Relaxed structures from a DFT study of a free-standing 0.76 nm thick (110) film of Cu (Fm-3m); 6 atomic layers, with 5.5 H atoms/nm² adsorbed in an ordered layer on the top face

They can include metastable forms, forms that only their symmetry keeps from distorting, and reference structures, such as a clean host or a free molecule. Many lattices were held, and may come from another functional.

A film (12 Cu and 1 H atoms), relaxed in PBEsol:
13
Lattice="2.5284 3.5756 0 -2.5284 3.5756 0 0 0 21.3" pbc="T T F"
Cu -1.166 1.779 7.61
Cu -1.166 5.374 7.61
Cu -2.415 3.577 8.744
Cu 0.084 3.577 8.744
Cu -1.166 1.779 10.058
Cu -1.166 5.374 10.058
Cu -2.428 3.577 11.295
Cu 0.097 3.577 11.295
Cu -1.166 1.825 12.578
Cu -1.166 5.328 12.578
Cu -2.463 3.577 13.781
Cu 0.132 3.577 13.781
H 1.363 3.577 14.853

A film (12 Cu and 1 H atoms), relaxed in r2SCAN:
13
Lattice="2.5284 3.5756 0 -2.5284 3.5756 0 0 0 21.3" pbc="T T F"
Cu -1.166 1.771 7.589
Cu -1.166 5.382 7.589
Cu -2.41 3.577 8.731
Cu 0.079 3.577 8.731
Cu -1.166 1.778 10.048
Cu -1.166 5.375 10.048
Cu -2.429 3.577 11.3
Cu 0.098 3.577 11.3
Cu -1.166 1.83 12.582
Cu -1.166 5.323 12.582
Cu -2.465 3.577 13.804
Cu 0.134 3.577 13.804
H 1.363 3.577 14.879

A film (12 Cu and 1 H atoms), relaxed in PBEsol:
13
Lattice="2.5284 3.5756 0 -2.5284 3.5756 0 0 0 21.3" pbc="T T F"
Cu -1.277 5.293 7.654
Cu 1.252 5.293 7.654
Cu -0.012 3.512 8.784
Cu -0.012 7.075 8.784
Cu -1.286 5.293 10.114
Cu 1.262 5.293 10.114
Cu -0.012 3.519 11.324
Cu -0.012 7.068 11.324
Cu -1.256 5.293 12.675
Cu 1.232 5.293 12.675
Cu -0.012 3.48 13.793
Cu -0.012 7.107 13.793
H -0.012 1.718 14.027

A film (12 Cu and 1 H atoms), relaxed in r2SCAN:
13
Lattice="2.5284 3.5756 0 -2.5284 3.5756 0 0 0 21.3" pbc="T T F"
Cu -1.278 5.293 7.628
Cu 1.253 5.293 7.628
Cu -0.012 3.515 8.768
Cu -0.012 7.072 8.768
Cu -1.286 5.293 10.105
Cu 1.261 5.293 10.105
Cu -0.012 3.519 11.328
Cu -0.012 7.068 11.328
Cu -1.253 5.293 12.688
Cu 1.229 5.293 12.688
Cu -0.012 3.472 13.812
Cu -0.012 7.115 13.812
H -0.012 1.718 14.059
